Relaxed structures from a DFT study of Mg on Al's site in GaAl7N8 (Cm)

They can include metastable forms and reference structures, such as a clean host or a free molecule. Learned potentials proposed many of the starting structures, and made any amorphous part.

A periodic cell (Al27Ga4MgN32, charge -1), relaxed in r2SCAN:
64
Lattice="-5.0094 -6.2314 -5.3961 5.0094 -6.2314 5.3961 -5.0098 -6.2314 5.3975" pbc="T T T"
Al -5.017 -7.785 -2.692
N -4.383 -9.346 -1.84
Al -2.48 -9.346 -1.812
N -4.552 -6.231 -1.793
Mg -2.506 -6.23 -1.806
Al -2.48 -3.113 -1.813
Ga -10.015 -12.462 0.004
N -6.916 -12.461 0.005
Al -5.01 -12.462 0.006
N -1.954 -12.46 0.001
N -6.967 -9.328 -0.015
Ga -5.013 -9.343 -0.001
N -1.903 -9.344 0.002
Ga -0.011 -6.231 0.004
N -1.903 -3.117 0.002
Al 0.004 -3.118 0.003
N -1.926 -6.229 0.126
Al -7.502 -10.889 0.908
N -4.384 -10.939 0.911
Al -2.5 -10.896 0.898
N 0.615 -10.866 0.922
N -4.399 -7.756 0.935
Al -2.497 -7.787 0.922
N 0.623 -7.829 0.931
Al -2.495 -4.674 0.923
N 0.625 -4.632 0.929
N 0.616 -1.594 0.921
N -6.863 -14.123 2.638
N -6.863 -10.799 2.637
Al -5.01 -14.028 2.693
N -1.915 -14.032 2.689
Al -5.01 -10.896 2.694
N -1.915 -10.89 2.689
Al -0.008 -10.909 2.706
Al -5.012 -7.787 2.711
N -1.897 -7.803 2.724
Al 0 -7.793 2.703
N -1.897 -4.657 2.726
Al 0 -4.667 2.702
N -4.41 -15.583 3.604
Al -2.516 -15.571 3.594
N -4.38 -12.462 3.552
Al -2.47 -12.461 3.597
Al -2.518 -9.352 3.593
N -4.412 -9.34 3.605
N 0.626 -9.346 3.556
N -4.378 -6.229 3.557
Al -2.482 -6.231 3.599
N 0.586 -6.23 3.598
Al 2.491 -6.23 3.6
Al -5.006 -15.573 5.4
N -1.919 -12.462 5.416
Al -0.005 -12.46 5.4
N -1.959 -9.363 5.38
Ga -0.005 -9.35 5.396
Al -2.5 -14.016 6.313
Al -2.498 -10.907 6.312
N 0.613 -10.935 6.331
Al -2.492 -7.802 6.305
N 0.628 -7.754 6.307
Al 2.512 -7.794 6.294
N -1.9 -13.996 8.109
N -1.9 -10.927 8.11
Al -0.003 -10.904 8.105

A periodic cell (Al27Ga4MgN32, charge +1), relaxed in r2SCAN:
64
Lattice="-5.0094 -6.2314 -5.3961 5.0094 -6.2314 5.3961 -5.0098 -6.2314 5.3975" pbc="T T T"
Al -4.995 -7.797 -2.698
Al -2.466 -9.357 -1.805
N -4.383 -9.347 -1.834
N -4.554 -6.227 -1.792
Mg -2.467 -6.227 -1.805
Al -2.468 -3.1 -1.805
Ga -10.007 -12.46 0.004
N -6.905 -12.459 0.011
Al -4.996 -12.459 0
N -1.956 -12.459 0.002
N -6.969 -9.323 -0.01
Ga -5.002 -9.341 -0.002
N -1.896 -9.344 0.008
Al -5.004 -6.229 0.018
N -1.896 -3.11 0.008
N -1.931 -6.228 0.147
Al -7.49 -10.892 0.903
N -4.389 -10.931 0.914
Al -2.487 -10.896 0.898
N 0.617 -10.87 0.919
N -4.397 -7.76 0.929
Al -2.486 -7.801 0.936
N 0.616 -7.818 0.925
Al -2.487 -4.654 0.935
N 0.614 -4.637 0.924
N 0.618 -1.586 0.919
N -6.872 -14.124 2.643
N -6.871 -10.794 2.642
Al -4.998 -14.027 2.696
N -1.909 -14.022 2.696
Al -5 -10.891 2.695
N -1.91 -10.895 2.695
Al 0.012 -10.889 2.698
Al -5 -7.781 2.71
N -1.895 -7.802 2.73
Al 0.008 -7.784 2.707
N -1.894 -4.654 2.728
Al 0.01 -4.672 2.708
N -4.411 -15.578 3.603
Al -2.502 -15.57 3.595
N -4.392 -12.459 3.561
Al -2.467 -12.458 3.599
N -4.411 -9.341 3.601
Al -2.504 -9.349 3.597
N 0.627 -9.339 3.564
N -4.378 -6.228 3.565
Al -2.473 -6.227 3.606
N 0.594 -6.229 3.597
Al 2.501 -6.228 3.597
Al -4.993 -15.575 5.399
Ga -5.006 -12.46 5.398
N -1.915 -12.459 5.41
N -1.959 -9.363 5.388
Al -4.994 -9.343 5.398
Ga 0.006 -9.347 5.396
Al -2.486 -14.008 6.316
Al -2.487 -10.91 6.315
N 0.611 -10.929 6.325
Al -2.479 -7.794 6.3
N 0.621 -7.757 6.31
Al 2.524 -7.791 6.296
N -1.896 -13.994 8.109
N -1.896 -10.925 8.108
Al 0.01 -10.905 8.106

A periodic cell (Al27Ga4MgN32, charge -1), relaxed in r2SCAN:
64
Lattice="-5.0094 -6.2314 -5.3961 5.0094 -6.2314 5.3961 -5.0098 -6.2314 5.3975" pbc="T T T"
Al -5.003 -7.788 -2.698
N -4.376 -9.348 -1.852
Al -2.488 -9.343 -1.807
N -4.421 -6.234 -1.79
Al -2.508 -6.222 -1.789
Al -2.481 -3.123 -1.788
N -6.94 -9.24 -0.066
Ga -0.007 -12.457 0
Ga -5.026 -9.344 -0.006
N -1.92 -9.336 -0.011
Al -0.003 -9.348 0.003
Al -5.007 -6.232 0.01
N -1.965 -6.242 0.021
Ga -0.012 -6.234 -0.001
N -1.904 -3.103 0.022
Al 0.001 -3.11 0.002
Mg -7.495 -10.912 0.91
N -4.393 -10.939 0.926
Al -2.486 -10.899 0.907
N 0.49 -10.866 0.925
N -4.393 -7.753 0.93
Al -2.507 -7.8 0.908
N 0.615 -7.82 0.923
Al -2.497 -4.668 0.908
N 0.609 -4.639 0.921
N 0.62 -1.592 0.922
N -6.908 -14.013 2.704
Al -5.009 -14.015 2.701
N -1.891 -14.005 2.684
Al -5.01 -10.908 2.716
N -1.916 -10.901 2.72
Al -0.009 -10.903 2.701
Al -5.009 -7.791 2.705
N -1.895 -7.81 2.686
Al 0.003 -7.792 2.7
N -1.901 -4.668 2.702
Al -0.003 -4.671 2.702
N -6.865 -10.911 2.837
N -4.42 -15.575 3.592
Al -2.507 -15.559 3.586
N -4.372 -12.472 3.564
Al -2.483 -12.465 3.607
N -4.407 -9.338 3.604
Al -2.512 -9.345 3.601
N 0.623 -9.345 3.563
N -4.381 -6.232 3.55
Al -2.477 -6.247 3.594
N 0.601 -6.228 3.584
Al 2.497 -6.231 3.588
N -1.857 -6.342 5.333
N -1.901 -12.443 5.41
N -1.962 -9.367 5.403
Ga -0.009 -9.345 5.402
Al 0.001 -6.24 5.392
N 3.035 -6.235 5.384
Al -2.497 -14.011 6.294
Al -2.506 -10.909 6.309
N 0.62 -10.938 6.321
Al -2.491 -7.789 6.291
N 0.623 -7.76 6.325
Al 2.509 -7.783 6.301
N -1.9 -14.015 8.101
N -1.893 -10.907 8.1
Al 0.008 -10.905 8.1

A periodic cell (Al27Ga4MgN32, charge +1), relaxed in r2SCAN:
64
Lattice="-5.0094 -6.2314 -5.3961 5.0094 -6.2314 5.3961 -5.0098 -6.2314 5.3975" pbc="T T T"
Al -4.998 -7.79 -2.693
N -4.389 -9.351 -1.835
Al -2.48 -9.353 -1.803
N -4.419 -6.236 -1.791
Al -2.501 -6.239 -1.776
Al -2.477 -3.12 -1.77
N -6.964 -9.232 -0.065
Ga -5.017 -9.355 -0.004
N -1.917 -9.352 -0.002
N -1.963 -6.252 0.031
Al -4.999 -6.236 0.008
Ga -0.005 -6.234 0.006
N -1.897 -3.109 0.031
Al 0.007 -3.123 0.009
Mg -7.443 -10.935 0.917
N -4.416 -10.943 0.922
Al -2.491 -10.902 0.91
N 0.47 -10.871 0.922
N -4.405 -7.771 0.924
Al -2.498 -7.811 0.91
N 0.61 -7.818 0.923
Al -2.491 -4.674 0.911
N 0.611 -4.648 0.924
N 0.615 -1.593 0.922
N -6.913 -14.021 2.707
Al -5.003 -14.021 2.701
N -1.893 -14.01 2.692
Al -4.999 -10.914 2.722
N -1.919 -10.907 2.713
Al 0.002 -10.909 2.722
Al -5 -7.797 2.707
N -1.899 -7.815 2.688
Al 0.01 -7.799 2.703
N -1.899 -4.675 2.708
Al 0.008 -4.679 2.702
N -6.874 -10.914 2.849
N -4.421 -15.579 3.591
Al -2.507 -15.567 3.571
N -4.382 -12.473 3.572
Al -2.476 -12.472 3.612
N 0.62 -9.35 3.571
N -4.411 -9.348 3.607
Al -2.499 -9.349 3.604
Al -2.471 -6.253 3.592
N -4.386 -6.238 3.56
N 0.604 -6.237 3.59
Al 2.511 -6.234 3.585
N -1.859 -6.354 5.334
Al -5.001 -15.565 5.388
N -1.896 -12.447 5.411
N -1.958 -9.372 5.407
Ga 0 -9.355 5.405
Al 0.008 -6.258 5.386
Ga -4.999 -6.245 5.392
N 3.037 -6.234 5.395
Al -2.496 -13.996 6.307
Al -2.5 -10.917 6.311
N 0.618 -10.94 6.321
Al -2.486 -7.8 6.295
N 0.622 -7.765 6.323
Al 2.518 -7.798 6.31
N -1.9 -14.023 8.107
N -1.896 -10.912 8.103
Al 0.013 -10.91 8.099

A periodic cell (Al27Ga4MgN32, atomic moments summing to 0.7 μB), relaxed in r2SCAN:
64
Lattice="-5.0094 -6.2314 -5.3961 5.0094 -6.2314 5.3961 -5.0098 -6.2314 5.3975" pbc="T T T"
Al -5.001 -7.781 -2.698
N -4.383 -9.343 -1.848
Al -2.486 -9.34 -1.811
N -4.419 -6.227 -1.793
Al -2.505 -6.224 -1.785
Al -2.48 -3.113 -1.782
N -6.956 -9.232 -0.069
Ga -5.021 -9.348 -0.008
N -1.922 -9.338 -0.011
Al -5.006 -6.227 0.006
N -1.965 -6.239 0.021
Ga -0.01 -6.224 -0.002
N -1.899 -3.098 0.022
Mg -7.474 -10.917 0.908
N -4.405 -10.939 0.921
Al -2.492 -10.893 0.906
N 0.473 -10.852 0.921
N -4.401 -7.756 0.922
Al -2.504 -7.798 0.903
N 0.613 -7.811 0.92
Al -2.494 -4.663 0.904
N 0.613 -4.634 0.92
N 0.62 -1.586 0.92
N -6.909 -14.009 2.7
Al -5.005 -14.009 2.695
N -1.89 -14.001 2.685
Al -5.006 -10.905 2.715
N -1.915 -10.896 2.71
Al -0.003 -10.897 2.718
Al -5.006 -7.788 2.7
N -1.897 -7.804 2.681
Al 0.005 -7.789 2.698
N -1.899 -4.664 2.7
Al 0.002 -4.669 2.698
N -6.873 -10.904 2.833
N -4.382 -6.228 3.546
N -4.42 -15.569 3.586
Al -2.51 -15.556 3.569
N -4.375 -12.464 3.562
Al -2.48 -12.463 3.606
N -4.409 -9.337 3.601
Al -2.506 -9.338 3.6
N 0.624 -9.338 3.563
Al -2.475 -6.242 3.586
N 0.605 -6.226 3.583
Al 2.505 -6.224 3.581
N -1.861 -6.336 5.329
Al -5.016 -15.556 5.384
N -1.901 -12.438 5.406
N -1.957 -9.36 5.4
Al -5.005 -9.342 5.4
Ga -0.003 -9.343 5.401
Ga -5.003 -6.235 5.385
Al 0.003 -6.244 5.383
N 3.041 -6.223 5.386
Al -2.5 -13.993 6.3
Al -2.503 -10.903 6.307
N 0.621 -10.934 6.317
Al -2.489 -7.787 6.289
N 0.628 -7.753 6.32
Al 2.516 -7.782 6.302
N -1.899 -14.013 8.1
N -1.893 -10.901 8.097
Al 0.009 -10.901 8.093

A periodic cell (Al27Ga4MgN32, charge -1), relaxed in r2SCAN:
64
Lattice="-5.0094 -6.2314 -5.3961 5.0094 -6.2314 5.3961 -5.0098 -6.2314 5.3975" pbc="T T T"
Al -5.001 -7.793 -2.684
N -4.382 -9.367 -1.853
Al -2.49 -9.347 -1.808
Al -2.521 -6.241 -1.797
Al -2.487 -3.105 -1.794
N -4.378 -6.34 -1.734
N -6.958 -9.338 -0.009
Ga -5.008 -9.341 -0.012
N -1.908 -9.344 -0.007
Al -4.995 -6.249 0.004
N -1.95 -6.231 0.01
Ga -0.003 -6.233 0.005
N -1.892 -3.119 0.015
Al 0.007 -3.114 0.01
N 0.662 -10.868 0.797
Al -7.507 -10.908 0.895
N -4.41 -10.937 0.907
Al -2.51 -10.9 0.91
N -4.387 -7.771 0.942
Al -2.497 -7.795 0.909
N 0.616 -7.826 0.922
Al -2.504 -4.671 0.904
N 0.624 -4.64 0.922
N 0.615 -1.591 0.924
N -6.901 -14.022 2.698
Al -5.011 -14.014 2.698
N -1.899 -14.025 2.701
N -6.906 -10.909 2.705
Al -4.993 -10.908 2.7
N -2.026 -10.899 2.701
Mg 0.014 -10.904 2.703
Al -5.008 -7.792 2.706
N -1.897 -7.792 2.704
Al 0.009 -7.787 2.71
N -1.903 -4.669 2.702
Al -0.002 -4.674 2.694
N -4.382 -6.239 3.54
N -4.417 -15.567 3.577
Al -2.516 -15.574 3.591
N -4.398 -12.473 3.566
Al -2.495 -12.456 3.593
Al -2.523 -9.352 3.591
N -4.435 -9.34 3.611
N 0.672 -9.239 3.617
Al -2.491 -6.234 3.595
N 0.591 -6.213 3.588
Al 2.493 -6.233 3.587
Al -5.001 -15.584 5.384
N -1.903 -12.466 5.404
N -1.962 -9.342 5.399
Ga 0.003 -9.336 5.392
N -1.892 -6.241 5.391
Al 0.008 -6.233 5.39
N 3.043 -6.232 5.388
Al -2.5 -14.02 6.303
Al -2.491 -10.908 6.299
N 0.613 -10.941 6.32
Al -2.503 -7.781 6.304
Al 2.511 -7.792 6.302
N 0.62 -7.741 6.332
N -1.888 -14.009 8.092
N -1.893 -10.91 8.097
Al 0.007 -10.907 8.097
Ga -0.002 -12.455 10.786

A periodic cell (Al27Ga4MgN32, charge +1), relaxed in r2SCAN:
64
Lattice="-5.0094 -6.2314 -5.3961 5.0094 -6.2314 5.3961 -5.0098 -6.2314 5.3975" pbc="T T T"
Al -5.008 -7.862 -2.646
Al -2.396 -3.159 -1.908
Al -7.515 -9.364 -1.788
N -4.376 -9.418 -1.832
Al -2.491 -9.366 -1.793
Al -2.498 -6.264 -1.791
N -4.352 -6.436 -1.691
N -1.959 -12.452 0.01
N -6.961 -12.429 0.031
N -6.934 -9.314 -0.003
Ga -4.999 -9.342 -0.004
N -1.889 -9.346 0.014
Al 0.007 -9.214 0.039
Al -4.992 -6.296 0.03
N -1.964 -6.224 0.015
N -1.964 -3.113 -0.042
Al -0.036 -3.118 -0.004
Ga -0.069 -0.138 -0.038
N 0.623 -7.661 0.833
N -4.42 -10.951 0.88
Al -2.542 -10.886 0.907
Al -2.499 -7.787 0.912
Al -2.506 -4.675 0.901
N 0.603 -4.603 0.92
N 0.599 -1.591 0.949
Al -7.411 -10.836 0.988
N -4.377 -7.784 0.973
N 0.793 -10.352 1.35
Al -0.002 -7.777 2.565
N -6.901 -14.056 2.696
Al -5.024 -14.042 2.726
N -1.908 -14.047 2.694
N -6.792 -10.971 2.734
Al -4.916 -10.928 2.695
N -2.146 -10.923 2.714
Al -5.006 -7.794 2.714
N -1.89 -7.797 2.712
N -1.902 -4.679 2.698
Al -0.002 -4.706 2.699
N 0.811 -9.471 2.842
Mg -0.21 -11.155 2.853
N -4.409 -12.505 3.547
N -4.417 -15.603 3.635
Al -2.551 -12.504 3.609
N -4.444 -9.327 3.623
Al -2.552 -9.344 3.582
N 0.581 -6.298 3.59
N -4.377 -6.217 3.606
Al -2.474 -6.228 3.609
Al 2.485 -6.247 3.578
Ga -5.048 -12.382 5.35
N -1.887 -12.445 5.388
N -1.961 -9.339 5.383
Al -0.031 -6.234 5.384
Ga -0.082 -9.384 5.582
Al -2.504 -13.987 6.288
N 0.606 -10.962 6.336
Al -2.52 -10.922 6.3
Al -2.514 -7.766 6.322
N 0.598 -7.774 6.297
Al 2.493 -7.807 6.305
N -1.872 -13.996 8.084
N -1.905 -10.924 8.097
Al -0.016 -10.912 8.139

A periodic cell (Al55Ga8MgN64, charge -1), relaxed in r2SCAN:
128
Lattice="-10.0192 -6.2314 0.0014 10.0192 -6.2314 -0.0014 -0.0004 -6.2314 10.7936" pbc="T T T"
Ga -0.002 -12.462 0.007
N -1.899 -9.348 0.001
Al 0.008 -9.349 0.002
N -6.911 -6.232 0.002
Al -5.005 -6.231 0.006
N 3.107 -6.231 0.001
Al 5.01 -6.231 -0.001
N 8.056 -6.232 -0.002
Ga -5.019 -3.122 0
N -1.899 -3.115 0.001
Al 0.008 -3.113 0.003
Ga 5 -3.109 -0.001
Al -2.509 -10.899 0.907
N 0.611 -10.871 0.92
Al 2.514 -10.894 0.91
Al -7.505 -7.8 0.911
N -4.378 -7.755 0.916
Al -2.495 -7.792 0.906
N 0.616 -7.822 0.926
Al 2.514 -7.787 0.909
N 5.617 -7.759 0.919
Al 7.51 -7.796 0.906
N -4.378 -4.707 0.915
Al -2.495 -4.671 0.906
Al 2.514 -4.676 0.909
N 5.617 -4.704 0.919
N 0.616 -4.64 0.926
N 0.611 -1.591 0.919
N 3.152 -10.798 2.635
N -6.868 -7.897 2.636
Al -0.008 -14.016 2.705
Al -5.004 -10.907 2.707
N -1.915 -10.886 2.692
Al -0.008 -10.91 2.705
Al 4.999 -10.894 2.692
Al -5.021 -7.8 2.694
N -1.899 -7.79 2.703
Al 0.002 -7.791 2.705
N 3.115 -7.766 2.702
Al 5.015 -7.787 2.706
N 8.104 -7.809 2.691
N -1.899 -4.673 2.703
Al 0.001 -4.672 2.705
N 3.115 -4.698 2.703
Al -2.461 -12.463 3.597
N 0.453 -12.463 3.6
Mg 2.504 -12.463 3.591
Al -7.49 -9.351 3.583
N -4.409 -9.351 3.606
Al -2.517 -9.347 3.594
N 0.622 -9.342 3.56
Al 2.53 -9.344 3.582
N 5.61 -9.343 3.604
Al 7.503 -9.348 3.593
N -4.398 -6.232 3.561
Al -2.505 -6.232 3.598
N 0.592 -6.231 3.601
Al 2.497 -6.232 3.593
N 5.648 -6.231 3.561
N 0.622 -3.121 3.56
N -1.922 -12.463 5.418
Al -0.006 -12.462 5.393
Ga 4.988 -12.462 5.409
N -6.916 -9.35 5.402
Ga 0.003 -9.351 5.394
Al 5.01 -9.351 5.397
Ga -10.016 -9.342 5.395
Al -5.009 -9.343 5.399
N -1.953 -9.349 5.396
N 3.103 -9.344 5.401
N 8.066 -9.346 5.395
N -1.904 -6.232 5.4
Al 0.002 -6.231 5.398
N 3.052 -6.231 5.395
Ga 5.011 -6.231 5.392
N 3.086 -12.463 5.521
Al -2.508 -14.018 6.306
N 0.609 -13.99 6.325
Al 2.511 -14.016 6.315
Al -7.509 -10.901 6.303
N -4.401 -10.871 6.324
Al -2.508 -10.908 6.306
N 0.609 -10.934 6.325
Al 2.512 -10.91 6.315
N 5.637 -10.864 6.325
Al 7.52 -10.905 6.302
N -4.383 -7.829 6.326
Al -2.5 -7.789 6.304
N 0.615 -7.754 6.322
Al 2.51 -7.794 6.302
N 5.618 -7.823 6.323
N 0.615 -4.708 6.322
N -1.899 -14.018 8.1
Al 0.003 -14.02 8.097
N 3.114 -14.036 8.114
Al -10.016 -10.908 8.101
N -6.91 -10.903 8.1
Al -5.01 -10.904 8.1
N -1.899 -10.908 8.1
Al 0.003 -10.906 8.097
N 3.114 -10.891 8.114
Al 5.01 -10.899 8.096
N 8.124 -10.911 8.098
Al -5.009 -7.796 8.097
N -1.896 -7.785 8.1
Al 0.003 -7.786 8.099
N 3.109 -7.792 8.098
Al 5.009 -7.791 8.099
Al -2.486 -15.579 8.995
N 0.591 -15.581 8.993
Al 2.496 -15.578 8.989
Al -7.496 -12.463 9
N -4.415 -12.463 8.995
Al -2.511 -12.463 8.992
N 0.627 -12.463 8.956
Al 2.527 -12.463 8.99
N 5.6 -12.463 8.991
Al 7.505 -12.463 8.99
N -4.379 -9.35 8.959
Al -2.486 -9.348 8.996
N 0.591 -9.345 8.993
Al 2.496 -9.348 8.989
N 5.64 -9.344 8.957
N 0.626 -6.232 8.959
N 3.049 -15.57 10.774
N -1.946 -12.463 10.791
Ga 0.006 -12.462 10.792
N 3.049 -9.357 10.774

A periodic cell (Al27Ga4MgN32, charge -1), relaxed in HSE06:
64
Lattice="-5.0094 -6.2314 -5.3961 5.0094 -6.2314 5.3961 -5.0098 -6.2314 5.3975" pbc="T T T"
Ga -5.006 -6.23 -5.392
Al -5.022 -7.78 -2.689
N -4.382 -9.343 -1.837
Al -2.476 -9.349 -1.813
N -4.553 -6.229 -1.797
Mg -2.502 -6.23 -1.805
Al -2.475 -3.112 -1.813
N -6.915 -12.462 0.006
Al -5.009 -12.46 0.003
N -6.963 -9.329 -0.015
Ga -5.014 -9.341 -0.004
N -1.903 -9.343 0.004
Al 0.005 -9.345 0.006
Ga -0.013 -6.23 0.014
N -1.902 -3.116 0.004
N -1.919 -6.229 0.13
Al -7.501 -10.889 0.908
N -4.386 -10.932 0.905
Al -2.499 -10.898 0.899
N 0.614 -10.874 0.921
N -4.398 -7.76 0.926
Al -2.493 -7.784 0.925
N 0.622 -7.827 0.929
Al -2.496 -4.675 0.924
N 0.62 -4.632 0.931
N 0.611 -1.587 0.922
N -6.862 -14.127 2.635
N -6.861 -10.797 2.636
Al -5.009 -14.031 2.692
N -1.921 -14.033 2.689
Al -5.009 -10.891 2.691
N -1.921 -10.891 2.69
Al -0.012 -10.909 2.705
Al -5.007 -7.787 2.704
N -1.896 -7.802 2.727
Al 0.002 -7.795 2.705
N -1.897 -4.657 2.725
Al 0.001 -4.666 2.707
N -4.41 -15.586 3.607
Al -2.516 -15.572 3.594
N -4.393 -12.461 3.562
Al -2.476 -12.462 3.596
Al -2.514 -9.351 3.596
N -4.408 -9.337 3.606
N 0.628 -9.348 3.559
N -4.38 -6.232 3.564
Al -2.481 -6.229 3.601
N 0.59 -6.231 3.597
Al 2.495 -6.229 3.596
N -1.925 -12.461 5.415
Al -0.011 -12.464 5.393
N -1.952 -9.364 5.383
Ga -0.003 -9.35 5.392
Al -5.004 -9.347 5.402
N 3.059 -6.231 5.395
Al -2.499 -14.015 6.311
Al -2.502 -10.908 6.312
N 0.608 -10.934 6.322
Al -2.493 -7.803 6.304
N 0.62 -7.758 6.302
Al 2.506 -7.795 6.295
N -1.897 -13.996 8.107
N -1.896 -10.927 8.106
Al 0.003 -10.906 8.102

A periodic cell (Al27Ga4MgN32, net moment 1 μB), relaxed in HSE06:
64
Lattice="-5.0094 -6.2314 -5.3961 5.0094 -6.2314 5.3961 -5.0098 -6.2314 5.3975" pbc="T T T"
Al -5.013 -7.85 -2.729
N -4.378 -9.354 -1.832
Al -2.474 -9.361 -1.809
N -4.624 -6.23 -1.791
Mg -2.401 -6.23 -1.81
Al -2.474 -3.099 -1.808
N -6.909 -12.462 0.007
Al -5.003 -12.461 0.005
N -6.959 -9.327 -0.015
Ga -5.013 -9.347 0.001
N -1.898 -9.345 0.006
Ga -0.015 -6.23 0.016
N -1.898 -3.115 0.006
N -1.944 -6.23 0.13
Al -7.498 -10.888 0.895
N -4.384 -10.933 0.913
Al -2.496 -10.902 0.892
N 0.617 -10.87 0.91
N -4.397 -7.767 0.935
Al -2.495 -7.796 0.932
N 0.619 -7.82 0.927
Al -2.496 -4.664 0.932
N 0.619 -4.641 0.927
N 0.617 -1.591 0.909
N -6.879 -14.129 2.635
N -6.879 -10.794 2.635
Al -5.011 -14.035 2.688
N -1.902 -14.017 2.697
Al -5.011 -10.889 2.688
N -1.902 -10.906 2.697
Al -0.004 -10.842 2.667
Al -5.005 -7.788 2.716
N -1.892 -7.806 2.726
Al 0.005 -7.783 2.707
N -1.892 -4.654 2.725
Al 0.005 -4.678 2.707
N -4.407 -15.577 3.6
Al -2.51 -15.574 3.599
N -4.41 -12.462 3.56
Al -2.503 -12.462 3.599
N -4.406 -9.346 3.6
Al -2.51 -9.35 3.599
N 0.631 -9.337 3.564
N -4.374 -6.23 3.562
Al -2.476 -6.23 3.6
N 0.595 -6.23 3.602
Al 2.499 -6.23 3.595
Al -5.001 -15.568 5.394
N -1.912 -12.461 5.404
Al -5.001 -9.355 5.393
N -1.95 -9.365 5.382
Ga -0.003 -9.345 5.397
Ga -5.006 -6.23 5.392
N 3.063 -6.23 5.394
Al -0.011 -12.462 5.473
Al -2.498 -14.021 6.314
Al -2.498 -10.902 6.314
N 0.612 -10.925 6.331
Al -2.489 -7.804 6.291
N 0.625 -7.759 6.309
Al 2.513 -7.789 6.288
N -1.893 -13.995 8.105
N -1.893 -10.928 8.105
Al 0.005 -10.904 8.112

A periodic cell (Al27Ga4MgN32, charge -1), relaxed in DD-RSH-CAM:
64
Lattice="-5.0094 -6.2314 -5.3961 5.0094 -6.2314 5.3961 -5.0098 -6.2314 5.3975" pbc="T T T"
Ga -5.004 -6.23 -5.392
Al -5.023 -7.78 -2.688
N -4.381 -9.342 -1.839
Al -2.475 -9.349 -1.815
N -4.555 -6.228 -1.796
Mg -2.502 -6.23 -1.805
Al -2.474 -3.112 -1.815
N -6.915 -12.462 0.008
Al -5.009 -12.46 0.004
N -6.964 -9.328 -0.015
Ga -5.013 -9.341 -0.005
N -1.905 -9.343 0.004
Al 0.004 -9.346 0.007
Ga -0.012 -6.23 0.016
N -1.903 -3.116 0.004
Al 0.005 -3.115 0.006
N -1.92 -6.229 0.132
Al -7.501 -10.887 0.909
N -4.386 -10.933 0.906
Al -2.5 -10.898 0.899
N 0.614 -10.872 0.923
N -4.397 -7.758 0.927
Al -2.493 -7.782 0.926
N 0.622 -7.829 0.93
Al -2.496 -4.676 0.925
N 0.62 -4.63 0.932
N 0.611 -1.589 0.924
N -6.861 -14.129 2.635
N -6.861 -10.795 2.635
Al -5.009 -14.032 2.692
N -1.922 -14.033 2.689
Al -5.009 -10.89 2.69
N -1.922 -10.89 2.691
Al -0.013 -10.909 2.706
Al -5.006 -7.786 2.703
N -1.896 -7.802 2.727
Al 0.002 -7.796 2.704
N -1.896 -4.658 2.725
Al 0.002 -4.665 2.707
N -4.41 -15.587 3.607
Al -2.516 -15.573 3.594
N -4.394 -12.461 3.56
Al -2.478 -12.462 3.595
Al -2.513 -9.35 3.596
N -4.408 -9.336 3.606
N 0.629 -9.349 3.557
N -4.379 -6.232 3.562
Al -2.48 -6.229 3.601
N 0.591 -6.231 3.597
Al 2.497 -6.229 3.596
N -1.928 -12.461 5.414
Al -0.012 -12.464 5.393
N -1.953 -9.364 5.383
Ga -0.001 -9.351 5.392
N 3.057 -6.232 5.395
Al -2.5 -14.016 6.311
Al -2.503 -10.907 6.311
N 0.609 -10.937 6.323
Al -2.493 -7.805 6.305
N 0.62 -7.756 6.302
Al 2.505 -7.794 6.296
N -1.896 -13.995 8.107
N -1.895 -10.927 8.105
Al 0.004 -10.907 8.101

A periodic cell (Al27Ga4MgN32, net moment 1 μB), relaxed in DD-RSH-CAM:
64
Lattice="-5.0094 -6.2314 -5.3961 5.0094 -6.2314 5.3961 -5.0098 -6.2314 5.3975" pbc="T T T"
Al -5.022 -7.864 -2.736
N -4.376 -9.354 -1.835
Al -2.472 -9.36 -1.811
N -4.64 -6.23 -1.791
Mg -2.369 -6.23 -1.809
Al -2.472 -3.1 -1.81
N -6.911 -12.462 0.008
Al -5.004 -12.461 0.006
N -6.96 -9.328 -0.015
Ga -5.012 -9.346 0
N -1.9 -9.345 0.006
Ga -0.013 -6.23 0.021
N -1.899 -3.115 0.006
N -1.943 -6.23 0.131
Al -7.498 -10.887 0.896
N -4.384 -10.934 0.911
Al -2.499 -10.903 0.892
N 0.617 -10.868 0.911
N -4.396 -7.765 0.938
Al -2.494 -7.793 0.933
N 0.62 -7.824 0.93
Al -2.495 -4.668 0.932
N 0.619 -4.636 0.93
N 0.617 -1.593 0.911
N -6.876 -14.131 2.633
N -6.876 -10.792 2.633
Al -5.008 -14.036 2.685
N -1.902 -14.018 2.696
Al -5.008 -10.887 2.685
N -1.902 -10.905 2.696
Al -0.013 -10.828 2.66
Al -5.004 -7.788 2.718
N -1.892 -7.806 2.726
Al 0.005 -7.782 2.707
N -1.892 -4.654 2.725
Al 0.005 -4.679 2.708
N -4.407 -15.578 3.601
Al -2.512 -15.574 3.6
N -4.41 -12.462 3.559
Al -2.506 -12.462 3.597
N -4.406 -9.345 3.6
Al -2.511 -9.349 3.6
N 0.633 -9.337 3.562
N -4.372 -6.23 3.562
Al -2.475 -6.23 3.6
N 0.596 -6.231 3.602
Al 2.501 -6.23 3.594
Al -5.002 -15.568 5.393
N -1.913 -12.461 5.403
Al -5.002 -9.356 5.393
N -1.951 -9.364 5.381
Ga -0.002 -9.346 5.396
Ga -5.006 -6.23 5.392
N 3.061 -6.23 5.394
Al -0.018 -12.462 5.491
Al -2.501 -14.023 6.313
Al -2.501 -10.9 6.313
N 0.613 -10.927 6.334
Al -2.489 -7.806 6.292
N 0.625 -7.758 6.307
Al 2.51 -7.788 6.288
N -1.893 -13.995 8.104
N -1.892 -10.928 8.103
Al 0.005 -10.904 8.114
